Relaxed structures: Pm-3m KMgF3(100) on Pm-3m KMgH3(100)

2 cells of KMgF3(100) on 2 of KMgH3(100), with [01-1] along [011]; the film is strained by +0.6% and +0.6% in the plane and −0.1% along its normal. The learned potential PET-MAD placed the film on the substrate, for up to three pairs of terminations. DFT then relaxed up to 6 Å on each side of the interface, with the rest of the substrate held and the rest of the film rigid, and the same atoms of each slab alone.

The interface (30 F, 30 H, 20 K and 20 Mg atoms), relaxed in r2SCAN+rVV10:
100
Lattice="3.9735 3.9735 0 -3.9735 3.9735 0 0 0 53.76" pbc="T T F"
H 1.977 1.982 7.042
K -0.002 7.941 7.104
Mg -1.986 5.955 8.918
H -0.066 1.938 9.07
H -2.037 3.908 9.073
H 2.034 4.033 9.071
H 0.061 6.008 9.071
Mg 1.986 5.956 9.282
H 1.984 1.985 11.023
K -0.003 3.971 11.019
H 1.984 5.961 11.14
K 0 7.946 11.058
Mg -1.987 1.987 13.052
H 0 1.987 13.052
Mg 1.987 1.987 13.052
H -1.987 3.974 13.052
H 1.987 3.973 13.052
H 0 5.96 13.052
K 0 0 15.038
H -1.987 1.987 15.038
H 1.987 1.987 15.038
K 0 3.974 15.038
Mg -1.987 1.987 17.025
H 0 1.987 17.025
Mg 1.987 1.987 17.025
H -1.987 3.974 17.025
H 1.987 3.973 17.025
H 0 5.96 17.025
K 0 0 19.012
H -1.987 1.987 19.012
H 1.987 1.987 19.012
K 0 3.974 19.012
Mg -1.987 1.987 20.999
H 0 1.987 20.999
Mg 1.987 1.987 20.999
H -1.987 3.974 20.999
H 1.987 3.973 20.999
H 0 5.96 20.999
H 1.987 1.993 22.918
K 0.001 0.005 23.034
H -1.985 1.991 23.03
K 0.001 3.979 22.994
Mg 1.987 1.995 24.774
H 0.054 2.037 24.998
H 1.949 3.931 25.001
H -1.944 4.035 24.994
H -0.05 5.93 24.997
Mg -1.983 1.998 25.081
H -1.985 2.01 26.957
K 0.002 3.996 27.005
Mg -1.986 2.018 28.844
F 0.045 2.058 28.927
F -1.946 4.048 28.923
F 1.95 3.963 28.929
F -0.04 5.953 28.926
Mg 1.989 2.019 29.102
K 0.002 0.034 30.873
F -1.985 2.022 30.885
K 0.003 4.008 30.933
F 1.989 2.019 30.998
Mg -1.984 2.022 32.891
F 0 2.022 32.914
Mg 1.989 2.022 32.942
F -1.985 4.006 32.914
F 1.99 4.011 32.913
F 0.005 5.996 32.914
K 0.002 0.035 34.895
F -1.985 2.022 34.895
F 1.988 2.022 34.895
K 0.002 4.008 34.895
Mg -1.985 2.022 36.867
F 0.002 2.022 36.867
Mg 1.988 2.022 36.867
F -1.985 4.008 36.867
F 1.988 4.008 36.867
F 0.002 5.995 36.867
K 0.002 0.035 38.84
F -1.985 2.022 38.84
F 1.988 2.022 38.84
K 0.002 4.008 38.84
Mg -1.985 2.022 40.813
F 0.002 2.022 40.813
Mg 1.988 2.022 40.813
F -1.985 4.008 40.813
F 1.988 4.008 40.813
F 0.002 5.995 40.813
K -0.001 0.031 42.779
F -1.986 2.022 42.792
F 1.987 2.022 42.792
K -0.001 4.005 42.779
Mg -1.988 2.021 44.778
F 0 2.021 44.762
Mg 1.986 2.021 44.778
F -1.986 4.008 44.762
F 1.988 4.008 44.762
F 0 5.995 44.762
K 0.001 0.034 46.669
K 0.001 4.007 46.669
F -1.988 2.022 46.751
F 1.986 2.022 46.751

The strained slab of Pm-3m KMgF3(100) alone (30 F, 10 K and 10 Mg atoms), relaxed in r2SCAN+rVV10:
50
Lattice="3.9735 3.9735 0 -3.9735 3.9735 0 0 0 32" pbc="T T F"
F 0.004 2.035 7.077
F -1.985 4.022 7.075
F 1.988 4.021 7.075
F 0.003 6.008 7.077
Mg -1.984 2.035 7.186
Mg 1.991 2.034 7.187
K 0.005 0.049 9.056
F -1.983 2.034 9.119
F 1.99 2.034 9.121
K 0.005 4.019 9.067
Mg -1.982 2.035 11.096
F 0.005 2.035 11.086
Mg 1.992 2.035 11.096
F -1.983 4.021 11.088
F 1.991 4.021 11.088
F 0.005 6.007 11.087
K 0.006 0.047 13.069
F -1.981 2.034 13.069
F 1.992 2.034 13.069
K 0.006 4.021 13.069
Mg -1.981 2.034 15.042
F 0.006 2.034 15.042
Mg 1.992 2.034 15.042
F -1.981 4.021 15.042
F 1.992 4.021 15.042
F 0.006 6.007 15.042
K 0.006 0.047 17.014
F -1.981 2.034 17.014
F 1.992 2.034 17.014
K 0.006 4.021 17.014
Mg -1.981 2.034 18.987
F 0.006 2.034 18.987
Mg 1.992 2.034 18.987
F -1.981 4.021 18.987
F 1.992 4.021 18.987
F 0.006 6.007 18.987
K 0.003 0.043 20.953
F -1.982 2.034 20.966
F 1.991 2.034 20.966
K 0.003 4.017 20.953
F 0.004 2.034 22.936
F -1.982 4.02 22.937
F 1.992 4.02 22.937
F 0.004 6.007 22.936
Mg -1.984 2.034 22.953
Mg 1.99 2.034 22.953
K 0.005 0.046 24.843
K 0.005 4.019 24.843
F -1.984 2.034 24.925
F 1.99 2.034 24.925

The interface (30 F, 30 H, 20 K and 20 Mg atoms), relaxed in r2SCAN+rVV10:
100
Lattice="3.9735 3.9735 0 -3.9735 3.9735 0 0 0 53.76" pbc="T T F"
H 1.977 1.982 6.712
K -0.002 7.941 6.774
Mg -1.986 5.955 8.588
H -0.066 1.938 8.74
H -2.037 3.908 8.743
H 2.034 4.033 8.741
H 0.061 6.008 8.741
Mg 1.986 5.956 8.952
H 1.984 1.985 10.693
K -0.003 3.971 10.689
K 0 7.946 10.728
H 1.984 5.961 10.81
Mg -1.987 1.987 12.722
H 0 1.987 12.722
Mg 1.987 1.987 12.722
H -1.987 3.974 12.722
H 1.987 3.973 12.722
H 0 5.96 12.722
K 0 0 14.709
H -1.987 1.987 14.709
H 1.987 1.987 14.709
K 0 3.974 14.709
Mg -1.987 1.987 16.695
H 0 1.987 16.695
Mg 1.987 1.987 16.695
H -1.987 3.974 16.695
H 1.987 3.973 16.695
H 0 5.96 16.695
K 0 0 18.682
H -1.987 1.987 18.682
H 1.987 1.987 18.682
K 0 3.974 18.682
Mg -1.987 1.987 20.669
H 0 1.987 20.669
Mg 1.987 1.987 20.669
H -1.987 3.974 20.669
H 1.987 3.973 20.669
H 0 5.96 20.669
H -1.981 5.965 22.581
H -1.984 1.989 22.705
K -3.969 3.977 22.706
K 0.005 3.977 22.662
Mg -1.98 5.964 24.435
H 0.069 2.04 24.661
H 1.952 3.919 24.67
H -1.931 4.04 24.662
H -0.052 5.922 24.672
Mg -1.972 1.998 24.791
K 0.028 3.994 26.621
H -1.964 2.002 26.66
F 0.2 4.122 29.201
K -1.782 2.137 29.28
F -3.725 4.168 29.256
K -1.749 6.144 29.36
F 0.233 2.167 31.233
Mg 0.223 4.143 31.207
F 2.207 4.141 31.211
Mg -3.742 4.151 31.199
F -1.753 4.153 31.234
F 0.222 6.127 31.212
K -1.758 2.161 33.197
F -3.749 4.144 33.186
F 0.234 4.152 33.191
K -1.757 6.135 33.207
F 0.229 2.162 35.171
Mg -3.744 4.149 35.171
F -1.757 4.149 35.171
Mg 0.229 4.149 35.171
F 2.216 4.149 35.171
F 0.229 6.135 35.171
K -1.757 2.162 37.143
F -3.744 4.149 37.143
F 0.229 4.149 37.143
K -1.757 6.135 37.143
F 0.229 2.162 39.116
Mg -3.744 4.149 39.116
F -1.757 4.149 39.116
Mg 0.229 4.149 39.116
F 2.216 4.149 39.116
F 0.229 6.135 39.116
K -1.757 2.162 41.088
F -3.744 4.149 41.088
F 0.229 4.149 41.088
K -1.757 6.135 41.088
F 0.227 2.163 43.07
F -1.758 4.149 43.071
F 2.215 4.149 43.071
Mg -3.744 4.151 43.061
Mg 0.23 4.151 43.061
F 0.227 6.136 43.07
F -3.747 4.149 45.037
F 0.227 4.149 45.037
K -1.76 2.161 45.095
K -1.759 6.135 45.095
Mg -3.747 4.148 46.971
Mg 0.226 4.148 46.971
F 0.223 2.161 47.083
F -1.76 4.149 47.08
F 2.213 4.149 47.08
F 0.223 6.135 47.083

The strained slab of Pm-3m KMgF3(100) alone (30 F, 10 K and 10 Mg atoms), relaxed in r2SCAN+rVV10:
50
Lattice="3.9735 3.9735 0 -3.9735 3.9735 0 0 0 32" pbc="T T F"
F -3.734 4.156 7.076
F 0.24 4.156 7.076
K -1.746 2.168 7.158
K -1.746 6.142 7.158
Mg -3.733 4.156 9.041
Mg 0.24 4.156 9.041
F 0.24 2.169 9.066
F -1.747 4.156 9.066
F 2.227 4.156 9.066
F 0.24 6.143 9.066
K -1.746 2.169 11.046
F -3.733 4.156 11.033
F 0.241 4.156 11.033
K -1.746 6.142 11.046
F 0.241 2.17 13.013
Mg -3.732 4.156 13.013
F -1.745 4.156 13.013
Mg 0.241 4.156 13.013
F 2.228 4.156 13.013
F 0.241 6.143 13.013
K -1.745 2.17 14.986
F -3.732 4.156 14.986
F 0.241 4.156 14.986
K -1.746 6.143 14.986
F 0.241 2.17 16.959
Mg -3.732 4.156 16.959
F -1.745 4.156 16.959
Mg 0.241 4.156 16.959
F 2.228 4.156 16.959
F 0.241 6.143 16.959
K -1.745 2.17 18.931
F -3.732 4.156 18.931
F 0.241 4.156 18.931
K -1.746 6.143 18.931
F 0.239 2.17 20.913
Mg -3.732 4.158 20.904
F -1.746 4.157 20.914
Mg 0.242 4.158 20.904
F 2.227 4.157 20.914
F 0.239 6.144 20.913
K -1.748 2.169 22.938
F -3.735 4.157 22.88
F 0.239 4.157 22.88
K -1.748 6.143 22.938
Mg -3.735 4.156 24.813
Mg 0.238 4.156 24.813
F 0.235 2.169 24.926
F -1.748 4.157 24.923
F 2.225 4.157 24.923
F 0.235 6.142 24.926
